Relaxed structures: Fm-3m Ag(110) on Pm-3m Ca3PN(110)

8 cells of Ag(110) on 3 of Ca3PN(110), with [001] along [1-11]; the film is strained by −0.4% and −0.4% in the plane and +0.5% along its normal. The learned potential PET-MAD placed the film on the substrate, for up to three pairs of terminations. DFT then relaxed up to 6 Å on each side of the interface, with the rest of the substrate held and the rest of the film rigid, and the same atoms of each slab alone.

The interface (Ag64Ca63N21P21), relaxed in r2SCAN+rVV10:
169
Lattice="4.6974 6.6432 0 -9.3948 6.6432 0 0 0 48" pbc="T T F"
Ca -7.052 5.434 7.127
Ca -2.354 5.434 7.127
Ca 2.343 5.434 7.127
Ca -0.003 3.083 8.162
N -2.353 3.471 8.188
N 2.345 3.471 8.188
Ca -4.7 9.726 8.162
Ca -0.003 9.726 8.162
N -2.353 10.114 8.188
P -4.705 6.525 8.473
P -0.007 6.525 8.473
P -4.705 13.168 8.473
Ca -7.046 8.063 9.65
Ca -2.349 8.063 9.65
Ca 2.348 8.064 9.65
Ca -2.349 4.696 10.154
Ca 2.348 4.696 10.154
Ca -2.349 11.339 10.154
N -7.048 6.624 11.543
N -2.351 6.624 11.543
N 2.346 6.624 11.543
Ca 0 0.044 11.554
P -0.007 3.273 11.617
Ca -4.698 6.687 11.554
Ca 0 6.687 11.554
P -4.704 9.916 11.617
P -0.007 9.916 11.617
Ca -2.349 1.661 13.198
Ca -7.046 4.982 13.198
Ca -2.349 4.982 13.198
Ca 2.349 4.982 13.198
Ca -7.046 8.304 13.198
Ca -2.349 8.304 13.198
P 0 0 14.858
Ca -4.697 3.322 14.858
N -2.349 3.322 14.858
Ca 0 3.322 14.858
N 2.349 3.322 14.858
P -4.697 6.643 14.858
P 0 6.643 14.858
Ca -4.697 9.965 14.858
N -2.349 9.965 14.858
Ca -2.349 1.661 16.519
Ca -7.046 4.982 16.519
Ca -2.349 4.982 16.519
Ca 2.349 4.982 16.519
Ca -7.046 8.304 16.519
Ca -2.349 8.304 16.519
Ca 0 0 18.18
P -4.697 3.322 18.18
P 0 3.322 18.18
N -7.046 6.643 18.18
Ca -4.697 6.643 18.18
N -2.349 6.643 18.18
Ca 0 6.643 18.18
N 2.349 6.643 18.18
P -4.697 9.965 18.18
Ca -2.349 1.661 19.841
Ca -7.046 4.982 19.841
Ca -2.349 4.982 19.841
Ca 2.349 4.982 19.841
Ca -7.046 8.304 19.841
Ca -2.349 8.304 19.841
P 0 0 21.502
Ca -4.697 3.322 21.502
N -2.349 3.322 21.502
Ca 0 3.322 21.502
N 2.349 3.322 21.502
P -4.697 6.643 21.502
P 0 6.643 21.502
Ca -4.697 9.965 21.502
N -2.349 9.965 21.502
Ca -2.349 1.661 23.162
Ca -7.046 4.982 23.162
Ca -2.349 4.982 23.162
Ca 2.349 4.982 23.162
Ca -7.046 8.304 23.162
Ca -2.349 8.304 23.162
P -0.02 9.834 24.649
Ca -4.694 6.866 24.705
P -4.696 9.979 24.732
P -0.029 3.296 24.805
N -7.035 6.619 24.828
N -2.356 6.589 24.836
Ca -0.008 6.615 24.79
Ca -4.684 13.246 24.845
N 2.348 6.615 24.868
Ca -2.644 4.635 26.221
Ca 2.286 4.737 26.246
Ca -6.689 4.738 26.301
Ca -7.12 8.039 26.708
Ca -2.205 8.066 26.664
Ca 2.355 8.029 26.802
P -4.66 6.554 27.576
Ca -4.606 9.789 27.877
P 0.088 6.451 28.018
P -4.67 13.253 28.04
N 2.387 3.443 28.063
N -2.28 10.012 28.134
N -2.438 3.401 28.235
Ca -0.059 3.356 28.172
Ca -0.054 9.438 28.724
Ca -2.433 5.507 29.195
Ca -7.247 5.187 29.548
Ca 2.59 5.3 29.541
Ag -7.096 8.917 29.832
Ag -4.886 7.226 29.87
Ag -0.029 1.037 30.539
Ag -2.276 2.843 30.574
Ag 0.034 6.51 30.668
Ag -2.335 8.226 30.818
Ag -4.704 9.725 31.098
Ag -4.595 4.697 31.172
Ag 0.181 3.745 31.867
Ag -2.139 5.51 32.231
Ag 2.434 7.123 32.198
Ag 0.107 8.808 32.211
Ag -4.599 12.155 32.303
Ag -6.983 8.645 32.419
Ag -2.268 10.502 32.393
Ag -4.547 7.156 32.495
Ag -2.206 3.009 33.572
Ag 2.433 4.606 33.629
Ag 0.155 6.243 33.613
Ag 0.066 1.329 33.671
Ag -2.164 7.953 33.749
Ag -6.931 6.256 33.807
Ag -4.552 4.614 33.878
Ag -4.595 9.652 33.874
Ag 0.115 3.791 35.111
Ag 2.467 7.118 35.147
Ag -2.182 5.454 35.179
Ag 0.166 8.742 35.175
Ag -6.957 8.784 35.21
Ag -2.216 10.417 35.24
Ag -4.602 12.135 35.199
Ag -4.557 7.128 35.252
Ag 0.129 1.302 36.655
Ag -2.22 2.963 36.655
Ag -4.569 4.624 36.655
Ag 2.477 4.624 36.655
Ag -6.917 6.285 36.655
Ag 0.129 6.285 36.655
Ag -2.22 7.945 36.655
Ag -4.569 9.606 36.655
Ag 0.13 3.792 38.084
Ag -2.219 5.453 38.084
Ag -4.568 7.114 38.084
Ag 2.478 7.114 38.084
Ag -6.917 8.774 38.084
Ag 0.13 8.774 38.084
Ag -2.219 10.435 38.084
Ag -4.568 12.096 38.084
Ag 0.129 1.3 39.585
Ag -2.22 2.961 39.585
Ag -4.569 4.621 39.585
Ag 2.478 4.621 39.585
Ag -6.917 6.282 39.585
Ag 0.129 6.282 39.585
Ag -2.22 7.943 39.585
Ag -4.569 9.604 39.585
Ag 0.127 3.79 40.919
Ag -2.222 5.451 40.919
Ag -4.571 7.112 40.919
Ag 2.476 7.112 40.919
Ag -6.919 8.773 40.919
Ag 0.127 8.773 40.919
Ag -2.222 10.434 40.919
Ag -4.571 12.094 40.919

The strained slab of Fm-3m Ag(110) alone (Ag64), relaxed in r2SCAN+rVV10:
64
Lattice="4.6974 6.6432 0 -9.3948 6.6432 0 0 0 23.04" pbc="T T F"
Ag 0.129 1.295 6.529
Ag -2.22 2.957 6.529
Ag -4.569 4.615 6.532
Ag 2.478 4.616 6.53
Ag -6.918 6.275 6.528
Ag 0.128 6.276 6.53
Ag -2.221 7.937 6.533
Ag -4.566 9.599 6.533
Ag 0.133 3.784 7.866
Ag -2.218 5.446 7.866
Ag -4.569 7.106 7.867
Ag 2.48 7.108 7.864
Ag -6.915 8.767 7.861
Ag 0.131 8.768 7.866
Ag -2.216 10.43 7.868
Ag -4.566 12.089 7.867
Ag 0.132 1.294 9.367
Ag -2.214 2.955 9.368
Ag -4.563 4.614 9.371
Ag 2.482 4.617 9.367
Ag -6.911 6.279 9.367
Ag 0.133 6.277 9.367
Ag -2.216 7.936 9.369
Ag -4.565 9.598 9.372
Ag 0.134 3.786 10.795
Ag -2.215 5.446 10.796
Ag -4.566 7.107 10.797
Ag 2.481 7.107 10.795
Ag -6.915 8.768 10.794
Ag 0.133 8.769 10.796
Ag -2.217 10.429 10.795
Ag -4.564 12.091 10.795
Ag 0.132 1.295 12.248
Ag -2.217 2.956 12.248
Ag -4.566 4.617 12.248
Ag 2.481 4.617 12.248
Ag -6.914 6.278 12.248
Ag 0.132 6.278 12.248
Ag -2.217 7.938 12.248
Ag -4.566 9.599 12.248
Ag 0.133 3.785 13.677
Ag -2.216 5.446 13.677
Ag -4.565 7.107 13.677
Ag 2.482 7.107 13.677
Ag -6.913 8.767 13.677
Ag 0.133 8.767 13.677
Ag -2.216 10.428 13.677
Ag -4.565 12.089 13.677
Ag 0.132 1.293 15.178
Ag -2.217 2.954 15.178
Ag -4.565 4.614 15.178
Ag 2.481 4.614 15.178
Ag -6.914 6.275 15.178
Ag 0.132 6.275 15.178
Ag -2.217 7.936 15.178
Ag -4.565 9.597 15.178
Ag 0.13 3.783 16.512
Ag -2.219 5.444 16.512
Ag -4.567 7.105 16.512
Ag 2.479 7.105 16.512
Ag -6.916 8.766 16.512
Ag 0.13 8.766 16.512
Ag -2.219 10.427 16.512
Ag -4.567 12.087 16.512
